Relaxed structures: Fd-3m NdMg2(111) on P42/nmc HfO2(101)

2 cells of NdMg2(111) on 3 of HfO2(101), with [10-1] along [10-1]; the film is strained by +2.4% and +0.9% in the plane and −1.6% along its normal. The learned potential PET-MAD placed the film on the substrate, for up to three pairs of terminations. DFT then relaxed up to 6 Å on each side of the interface, with the rest of the substrate held and the rest of the film rigid, and the same atoms of each slab alone.

The interface (42 Hf, 24 Mg, 12 Nd and 84 O atoms), relaxed in r2SCAN+rVV10:
162
Lattice="0 6.265 0 -10.6927 0 0 0 0 48" pbc="T T F"
O -8.926 5.683 6.998
O -5.362 5.683 6.998
O -1.798 5.683 6.998
O -7.128 2.238 7.201
O -3.564 2.238 7.201
O 0 2.238 7.201
Hf -8.917 1.302 7.832
Hf -5.352 1.302 7.832
Hf -1.788 1.302 7.832
Hf -10.681 4.524 7.929
Hf -7.116 4.524 7.929
Hf -3.552 4.524 7.929
O -8.907 3.644 8.513
O -5.343 3.644 8.513
O -1.778 3.644 8.513
O -7.134 0.114 8.758
O -3.57 0.114 8.758
O -0.006 0.114 8.758
O -8.915 1.509 9.9
O -5.35 1.509 9.9
O -1.786 1.509 9.9
O -10.691 4.261 10.163
O -7.126 4.261 10.163
O -3.562 4.261 10.163
Hf -10.692 0.277 10.802
Hf -7.127 0.277 10.802
Hf -3.563 0.277 10.802
Hf -8.911 3.38 10.758
Hf -5.347 3.38 10.758
Hf -1.783 3.38 10.758
O -8.91 5.679 11.386
O -5.346 5.679 11.386
O -1.782 5.679 11.386
O -7.128 2.149 11.653
O -3.564 2.149 11.653
O 0 2.149 11.653
O -8.911 3.565 12.842
O -5.346 3.565 12.842
O -1.782 3.565 12.842
O -7.128 0.022 13.127
O -3.564 0.022 13.127
O 0 0.022 13.127
Hf -7.128 2.3 13.717
Hf -3.564 2.3 13.717
Hf 0 2.3 13.717
Hf -8.911 5.433 13.717
Hf -5.346 5.433 13.717
Hf -1.782 5.433 13.717
O -8.911 1.446 14.308
O -5.346 1.446 14.308
O -1.782 1.446 14.308
O -7.128 4.168 14.592
O -3.564 4.168 14.592
O 0 4.168 14.592
O -8.911 5.593 15.774
O -5.346 5.593 15.774
O -1.782 5.593 15.774
O -7.128 2.05 16.058
O -3.564 2.05 16.058
O 0 2.05 16.058
Hf -8.911 1.196 16.649
Hf -5.346 1.196 16.649
Hf -1.782 1.196 16.649
Hf -7.128 4.328 16.649
Hf -3.564 4.328 16.649
Hf 0 4.328 16.649
O -8.911 3.474 17.239
O -5.346 3.474 17.239
O -1.782 3.474 17.239
O -7.128 6.196 17.523
O -3.564 6.196 17.523
O 0 6.196 17.523
O -8.911 1.356 18.705
O -5.346 1.356 18.705
O -1.782 1.356 18.705
O -7.128 4.077 18.989
O -3.564 4.077 18.989
O 0 4.077 18.989
Hf -7.128 0.091 19.58
Hf -3.564 0.091 19.58
Hf 0 0.091 19.58
Hf -8.911 3.223 19.58
Hf -5.346 3.223 19.58
Hf -1.782 3.223 19.58
O -8.911 5.502 20.171
O -5.346 5.502 20.171
O -1.782 5.502 20.171
O -7.128 1.959 20.455
O -3.564 1.959 20.455
O 0 1.959 20.455
O -8.915 3.389 21.643
O -5.356 3.376 21.63
O -1.698 3.426 21.642
O -10.649 6.101 21.944
O -3.594 6.057 21.902
O -7.165 6.107 21.957
Hf -7.139 2.068 22.516
Hf -3.603 2.068 22.509
Hf -0.061 2.15 22.5
Hf -5.37 5.238 22.508
Hf -1.78 5.304 22.519
Hf -8.915 5.219 22.575
O -1.811 1.204 22.92
O -5.361 1.237 23.091
O -8.968 1.356 23.22
O -7.097 3.911 23.405
O -3.54 3.945 23.353
O -10.623 4.028 23.471
O -5.313 5.37 24.56
O -1.839 5.391 24.613
O -8.63 5.511 24.628
O -3.533 1.814 24.898
O -0.219 1.9 24.886
O -7.124 1.758 25.001
Hf -9.061 1.106 25.424
Hf -7.135 4.133 25.435
Hf -3.592 4.149 25.355
Hf -0.134 4.085 25.502
Hf -5.356 0.916 25.647
Hf -1.89 0.938 25.712
O -8.967 3.283 25.987
O -5.307 3.233 26.124
O -10.636 5.99 26.254
O -1.897 3.377 26.356
O -3.604 5.908 26.426
O -6.71 5.756 26.646
Mg -8.957 2.982 28.251
Mg -3.539 0.127 28.408
Nd -5.356 3.138 28.428
Nd -10.672 0.006 28.51
Nd -7.101 0.017 28.845
Nd -1.806 3.072 28.79
Mg -4.455 1.542 31.145
Mg -7.194 3.146 31.12
Mg -4.443 4.766 31.091
Mg -9.801 1.619 31.189
Mg -9.784 4.641 31.158
Mg -1.853 6.26 31.169
Nd -7.132 0.025 32.837
Nd -1.794 3.121 32.83
Mg -0.019 0.011 33.586
Mg -5.365 3.143 33.586
Nd -3.588 0.004 34.23
Nd -8.934 3.137 34.23
Mg -8.929 0.003 36.041
Mg -6.254 1.572 36.042
Mg -0.906 1.572 36.048
Mg -3.583 3.135 36.041
Mg -6.253 4.705 36.048
Mg -0.907 4.705 36.042
Nd -3.577 0.008 37.971
Nd -8.924 3.141 37.971
Mg -7.15 0.006 38.514
Mg -1.804 3.138 38.514
Nd -0.033 0.001 39.185
Nd -5.38 3.134 39.185
Mg -5.381 0.005 40.954
Mg -8.05 1.559 40.958
Mg -2.695 1.577 40.955
Mg -0.034 3.138 40.954
Mg -8.041 4.709 40.955
Mg -2.704 4.691 40.958

The strained slab of Fd-3m NdMg2(111) alone (24 Mg and 12 Nd atoms), relaxed in r2SCAN+rVV10:
36
Lattice="0 6.265 0 -10.6927 0 0 0 0 25.92" pbc="T T F"
Nd -0.017 0.034 6.624
Nd -5.364 3.166 6.624
Mg -3.584 0.033 6.901
Mg -8.93 3.165 6.901
Nd -7.108 0.032 7.693
Nd -1.762 3.164 7.693
Mg -1.789 0.033 9.488
Mg -9.793 1.603 9.488
Mg -4.447 1.595 9.489
Mg -7.135 3.166 9.488
Mg -9.793 4.727 9.489
Mg -4.447 4.736 9.488
Nd -7.124 0.033 11.35
Nd -1.778 3.166 11.35
Mg -0.002 0.035 11.985
Mg -5.349 3.168 11.985
Nd -3.571 0.029 12.629
Nd -8.917 3.162 12.629
Mg -8.912 0.027 14.439
Mg -6.237 1.597 14.441
Mg -0.889 1.597 14.447
Mg -3.566 3.16 14.439
Mg -6.236 4.729 14.447
Mg -0.89 4.73 14.441
Nd -3.56 0.033 16.369
Nd -8.907 3.166 16.369
Mg -7.133 0.03 16.913
Mg -1.787 3.163 16.913
Nd -0.016 0.026 17.583
Nd -5.363 3.158 17.583
Mg -5.364 0.03 19.352
Mg -8.034 1.583 19.356
Mg -2.678 1.602 19.354
Mg -0.017 3.163 19.352
Mg -8.024 4.734 19.354
Mg -2.687 4.716 19.356

The interface (42 Hf, 24 Mg, 12 Nd and 84 O atoms), relaxed in r2SCAN+rVV10:
162
Lattice="0 6.265 0 -10.6927 0 0 0 0 48" pbc="T T F"
O -8.926 5.683 6.919
O -5.362 5.683 6.919
O -1.798 5.683 6.919
O -7.128 2.238 7.123
O -3.564 2.238 7.123
O 0 2.238 7.123
Hf -8.917 1.302 7.754
Hf -5.352 1.302 7.754
Hf -1.788 1.302 7.754
Hf -10.681 4.524 7.85
Hf -7.116 4.524 7.85
Hf -3.552 4.524 7.85
O -8.907 3.644 8.435
O -5.343 3.644 8.435
O -1.778 3.644 8.435
O -7.134 0.114 8.679
O -3.57 0.114 8.679
O -0.006 0.114 8.679
O -8.915 1.509 9.821
O -5.35 1.509 9.821
O -1.786 1.509 9.821
O -10.691 4.261 10.084
O -7.126 4.261 10.084
O -3.562 4.261 10.084
Hf -10.692 0.277 10.724
Hf -7.127 0.277 10.724
Hf -3.563 0.277 10.724
Hf -8.911 3.38 10.679
Hf -5.347 3.38 10.679
Hf -1.783 3.38 10.679
O -8.91 5.679 11.307
O -5.346 5.679 11.307
O -1.782 5.679 11.307
O -7.128 2.149 11.574
O -3.564 2.149 11.574
O 0 2.149 11.574
O -8.911 3.565 12.764
O -5.346 3.565 12.764
O -1.782 3.565 12.764
O -7.128 0.022 13.048
O -3.564 0.022 13.048
O 0 0.022 13.048
Hf -7.128 2.3 13.639
Hf -3.564 2.3 13.639
Hf 0 2.3 13.639
Hf -8.911 5.433 13.639
Hf -5.346 5.433 13.639
Hf -1.782 5.433 13.639
O -8.911 1.446 14.229
O -5.346 1.446 14.229
O -1.782 1.446 14.229
O -7.128 4.168 14.514
O -3.564 4.168 14.514
O 0 4.168 14.514
O -8.911 5.593 15.695
O -5.346 5.593 15.695
O -1.782 5.593 15.695
O -7.128 2.05 15.979
O -3.564 2.05 15.979
O 0 2.05 15.979
Hf -8.911 1.196 16.57
Hf -5.346 1.196 16.57
Hf -1.782 1.196 16.57
Hf -7.128 4.328 16.57
Hf -3.564 4.328 16.57
Hf 0 4.328 16.57
O -8.911 3.474 17.161
O -5.346 3.474 17.161
O -1.782 3.474 17.161
O -7.128 6.196 17.445
O -3.564 6.196 17.445
O 0 6.196 17.445
O -8.911 1.356 18.626
O -5.346 1.356 18.626
O -1.782 1.356 18.626
O -7.128 4.077 18.91
O -3.564 4.077 18.91
O 0 4.077 18.91
Hf -7.128 0.091 19.501
Hf -3.564 0.091 19.501
Hf 0 0.091 19.501
Hf -8.911 3.223 19.501
Hf -5.346 3.223 19.501
Hf -1.782 3.223 19.501
O -8.911 5.502 20.092
O -5.346 5.502 20.092
O -1.782 5.502 20.092
O -7.128 1.959 20.376
O -3.564 1.959 20.376
O 0 1.959 20.376
O -8.914 3.402 21.552
O -5.334 3.364 21.561
O -1.801 3.403 21.564
O -0.01 6.063 21.827
O -7.093 6.094 21.851
O -3.587 6.114 21.868
Hf -10.678 2.1 22.422
Hf -7.157 2.081 22.434
Hf -3.537 2.104 22.447
Hf -5.34 5.207 22.413
Hf -8.908 5.28 22.451
Hf -1.787 5.272 22.46
O -8.919 1.212 22.896
O -1.76 1.245 22.971
O -5.351 1.309 23.137
O -10.682 3.975 23.321
O -7.159 3.952 23.304
O -3.56 3.974 23.341
O -8.884 5.437 24.53
O -5.387 5.357 24.46
O -1.789 5.412 24.531
O -3.52 1.862 24.834
O -10.632 1.834 24.862
O -7.21 1.838 24.86
Hf -5.337 0.954 25.333
Hf -10.681 4.147 25.329
Hf -7.135 4.138 25.318
Hf -3.555 4.139 25.375
Hf -1.746 0.999 25.528
Hf -8.915 0.949 25.662
O -5.375 3.285 26.084
O -1.742 3.307 26.071
O -8.91 3.365 26.156
O -10.683 5.932 26.317
O -7.054 5.943 26.32
O -3.688 5.982 26.269
Mg -1.66 2.831 28.147
Mg -3.49 0.307 28.183
Mg -5.399 2.92 28.151
Mg -8.967 3.176 28.188
Mg -6.904 6.249 28.258
Mg -0.297 6.219 28.258
Nd -8.914 1.069 30.536
Mg -7.117 4.178 30.585
Nd -3.487 4.217 30.581
Mg -1.78 1.05 30.725
Nd -5.31 1.026 31.063
Nd -0.042 4.167 31.084
Mg -10.661 1.056 33.307
Mg -7.986 2.626 33.309
Mg -2.638 2.626 33.315
Mg -5.315 4.188 33.307
Mg -7.985 5.758 33.315
Mg -2.639 5.758 33.309
Nd -5.305 1.057 35.119
Nd -10.651 4.189 35.119
Mg -8.88 1.064 35.768
Mg -3.533 4.197 35.768
Nd -1.756 1.058 36.412
Nd -7.102 4.19 36.412
Mg -7.095 1.057 38.261
Mg -9.77 2.63 38.27
Mg -4.421 2.619 38.263
Mg -1.749 4.19 38.261
Mg -9.767 5.752 38.263
Mg -4.424 5.763 38.27
Nd -1.742 1.058 40.08
Nd -7.088 4.19 40.08
Mg -5.326 1.06 40.862
Mg -10.673 4.192 40.862
Nd -8.905 1.053 41.178
Nd -3.558 4.185 41.178

The strained slab of Fd-3m NdMg2(111) alone (24 Mg and 12 Nd atoms), relaxed in r2SCAN+rVV10:
36
Lattice="0 6.265 0 -10.6927 0 0 0 0 25.92" pbc="T T F"
Mg -3.569 1.119 6.59
Mg -6.251 2.697 6.585
Mg -0.904 2.674 6.584
Mg -8.915 4.251 6.591
Mg -6.251 5.806 6.584
Mg -0.904 5.83 6.584
Nd -8.908 1.119 8.448
Nd -3.562 4.252 8.447
Mg -1.792 1.121 9.012
Mg -7.138 4.253 9.012
Nd -5.389 1.122 9.477
Nd -0.043 4.253 9.477
Mg -0.005 1.119 11.479
Mg -8.022 2.689 11.481
Mg -2.675 2.688 11.486
Mg -5.351 4.251 11.479
Mg -8.021 5.821 11.486
Mg -2.676 5.821 11.481
Nd -5.341 1.12 13.291
Nd -10.688 4.252 13.291
Mg -8.916 1.127 13.94
Mg -3.57 4.26 13.94
Nd -1.792 1.121 14.584
Nd -7.138 4.253 14.584
Mg -7.132 1.12 16.433
Mg -9.807 2.693 16.442
Mg -4.457 2.682 16.434
Mg -1.785 4.253 16.433
Mg -9.803 5.814 16.434
Mg -4.46 5.825 16.442
Nd -1.778 1.121 18.251
Nd -7.124 4.253 18.251
Mg -5.363 1.123 19.034
Mg -0.016 4.255 19.034
Nd -8.941 1.116 19.349
Nd -3.595 4.248 19.349
